Relaxed surfaces of GaAlTe2 (Cm)

Miller indices refer to the conventional cell with roughly a = 17.8 Å, b = 4.1 Å, c = 10.6 Å, beta = 105.5°. A slab's termination, or an adsorbate's site, needn't be the most stable one. Unless it was free, the lattice is the bulk crystal's, which may come from another functional.

A (20-1) slab (6 Al, 6 Ga and 12 Te atoms), relaxed in r2SCAN+rVV10 with the first 10 atoms held:
24
Lattice="4.091 0 0 2.0455 11.8233 0 0 0 27.4434" pbc="T T F"
Ga 2.046 4.325 10.867
Al 4.091 7.462 11.353
Te 4.091 2.8 11.699
Te 4.091 10.077 11.854
Te 2.046 6.358 12.625
Te 2.046 1.008 14.819
Te 2.046 9.12 15.59
Te 4.091 4.564 15.73
Al 2.046 11.706 16.09
Ga 2.046 3.017 16.575
Te 4.091 5.467 7.133
Te 2.046 1.754 7.908
Te 2.046 9.037 8.044
Al 2.046 4.337 8.4
Ga 4.091 7.488 8.885
Ga 4.091 1.164 9.566
Al 2.046 10.595 10.195
Ga 4.091 8.522 17.251
Al 4.091 6.129 17.878
Ga 2.046 11.673 18.557
Al 2.046 3.002 19.041
Te 4.091 10.149 19.389
Te 2.046 5.617 19.535
Te 4.091 1.896 20.313

A (40-1) slab (9 Al, 9 Ga and 18 Te atoms), relaxed in r2SCAN+rVV10 with the first 24 atoms held:
36
Lattice="4.091 0 0 2.0455 20.6577 0 0 0 32.2354" pbc="T T F"
Te 4.091 13.749 11.531
Te 4.091 3.277 12.368
Ga 4.091 16.267 12.412
Al 2.046 19.639 12.471
Al 2.046 13.178 13.129
Te 2.046 10.592 13.628
Te 4.091 19.773 14.205
Al 4.091 17.159 14.713
Ga 4.091 10.65 15.393
Ga 2.046 14.067 15.429
Te 4.091 6.415 15.454
Te 2.046 2.775 15.931
Te 2.046 16.608 16.304
Ga 2.046 5.293 16.813
Te 4.091 12.961 16.769
Al 4.091 8.666 16.872
Al 4.091 2.204 17.529
Te 2.046 20.275 18.029
Te 2.046 8.799 18.605
Al 2.046 6.185 19.113
Ga 4.091 3.094 19.83
Ga 4.091 20.334 19.793
Te 4.091 16.099 19.854
Te 4.091 5.634 20.705
Te 4.091 4.061 6.897
Al 2.046 3.413 8.261
Te 2.046 0.87 9.216
Ga 2.046 3.824 10.721
Ga 4.091 0.941 10.964
Te 2.046 17.391 11.057
Te 2.046 1.979 21.171
Al 4.091 18.372 21.287
Ga 2.046 15.514 21.505
Te 2.046 18.459 23.011
Al 2.046 15.886 23.971
Te 4.091 15.278 25.35

A (10-1) slab (9 Al, 9 Ga and 18 Te atoms), relaxed in r2SCAN+rVV10 with the first 16 atoms held:
36
Lattice="4.091 0 0 0 18.0192 0 0 0 30.041" pbc="T T F"
Te 2.046 8.956 12.175
Ga 0 7.196 12.278
Ga 2.046 3.489 12.72
Te 0 1.754 12.821
Te 0 13.136 13.992
Al 0 6.118 14.497
Al 2.046 9.449 14.789
Te 2.046 16.821 14.878
Te 2.046 4.577 15.176
Ga 2.046 11.883 15.236
Al 0 15.262 15.548
Te 0 8.269 16.066
Te 0 1.629 17.22
Ga 2.046 17.889 17.323
Ga 0 14.182 17.765
Te 2.046 12.447 17.866
Te 0 16.493 7.1
Ga 2.046 14.846 7.673
Te 2.046 2.412 8.95
Al 2.046 13.145 9.492
Te 0 6.112 9.82
Te 0 11.662 9.817
Al 0 16.796 9.776
Ga 0 1.205 10.217
Al 2.046 4.56 10.496
Te 2.046 15.484 10.924
Te 2.046 5.913 19.085
Al 2.046 16.82 19.549
Al 0 2.122 19.816
Ga 0 4.562 20.223
Te 0 9.711 20.196
Te 0 15.284 20.234
Al 2.046 8.218 20.524
Te 2.046 0.977 21.105
Ga 2.046 6.526 22.347
Te 0 4.91 22.934
